Relaxed point defects in Hf12Sc7TiMo4N24 (C2)

Each is one defect in a periodic cell, named by the atoms that it adds and removes. Nearby atoms may have rearranged, and its site needn't be the most stable one. Unless it was free, the lattice is the bulk crystal's, which may come from another functional.

One interstitial H atom (HHf24Mo8N48Sc14Ti2), relaxed in r2SCAN with the lattice free:
97
Lattice="0.0001 -9.4944 -0.0017 -6.5255 0.0015 8.2229 -7.2502 -0.0014 -8.2322" pbc="T T T"
N -7.648 -7.914 -6.705
N -7.538 -4.75 -6.665
N -7.632 -1.589 -6.716
Hf -7.958 -6.329 -5.154
Hf -7.968 -3.169 -5.181
Mo -8.069 -9.489 -5.077
N -5.803 -6.382 -4.679
N -5.801 -3.115 -4.686
N -5.771 -0.002 -4.6
H -9.29 -9.492 -3.978
N -8.397 -4.748 -3.651
N -8.265 -7.756 -3.557
N -8.266 -1.738 -3.561
Hf -6.15 -7.884 -3.062
Mo -6.157 -4.734 -3.101
Hf -6.157 -1.633 -3.09
N -3.994 -7.865 -2.623
N -10.885 -6.371 -2.618
N -10.886 -3.117 -2.626
N -3.994 -1.621 -2.613
N -3.922 -4.747 -2.537
N -10.85 0 -2.506
Hf -8.692 -9.494 -2.066
Sc -8.673 -6.287 -2.064
Sc -8.686 -3.215 -2.071
N -6.59 -0.002 -1.602
N -6.508 -6.387 -1.488
N -6.497 -3.123 -1.498
Mo -4.393 -9.474 -1.025
Hf -11.234 -7.884 -1.045
Hf -4.357 -6.358 -1.042
Mo -11.27 -4.729 -1.014
Hf -4.346 -3.143 -1.04
Hf -11.247 -1.623 -1.046
N -9.031 -7.874 -0.568
N -2.186 -6.374 -0.567
N -2.143 -3.124 -0.559
N -9.078 -1.623 -0.574
N -9.01 -4.751 -0.48
N -2.127 -0.003 -0.489
Ti -6.877 -8.009 -0.023
Hf -6.885 -4.76 -0.007
Ti -0.005 -3.27 -0.003
Sc -6.887 -1.517 -0.017
N -4.743 -7.85 0.534
N -11.585 -6.387 0.549
N -4.758 -4.75 0.463
N -11.629 -3.111 0.541
N -4.7 -1.646 0.541
N -11.659 -0.004 0.46
Mo -9.417 -9.475 1.027
Hf -2.54 -7.87 1.003
Hf -9.408 -6.371 1.013
Mo -2.504 -4.73 1.033
Hf -9.421 -3.135 1.014
Hf -2.53 -1.628 1.004
N -7.26 -6.386 1.477
N -7.268 -3.118 1.483
N -7.198 0.001 1.566
Sc -11.946 -7.937 2.037
Sc -5.098 -6.298 2.044
Hf -11.952 -4.746 2.031
Sc -5.085 -3.205 2.047
Sc -11.962 -1.565 2.032
Hf -5.08 0 1.998
N -2.999 0.001 2.419
N -9.839 -4.747 2.508
N -9.779 -7.854 2.604
N -2.89 -6.378 2.596
N -2.891 -3.105 2.604
N -9.779 -1.631 2.595
Hf -7.608 -7.899 3.042
Mo -7.607 -4.725 3.098
Hf -7.602 -1.616 3.069
N -5.444 -7.871 3.546
N -5.373 -4.749 3.63
N -5.447 -1.621 3.556
Sc -3.266 -7.935 4.094
Sc -10.143 -6.291 4.097
Hf -3.263 -4.747 4.095
Sc -10.142 -3.207 4.098
Sc -3.267 -1.561 4.095
Hf -10.132 -0.001 4.083
N -8.038 0 4.571
N -7.959 -6.388 4.65
N -7.964 -3.101 4.662
Hf -5.81 -6.362 5.129
Mo -5.817 -9.473 5.161
Hf -5.805 -3.155 5.152
Sc -8.328 -7.948 6.146
Hf -8.33 -4.745 6.148
Sc -8.315 -1.553 6.148
N -6.216 -4.744 6.631
N -6.146 -7.845 6.731
N -6.155 -1.662 6.736
Sc -6.521 -6.255 8.208
Hf -6.513 -0.014 8.161
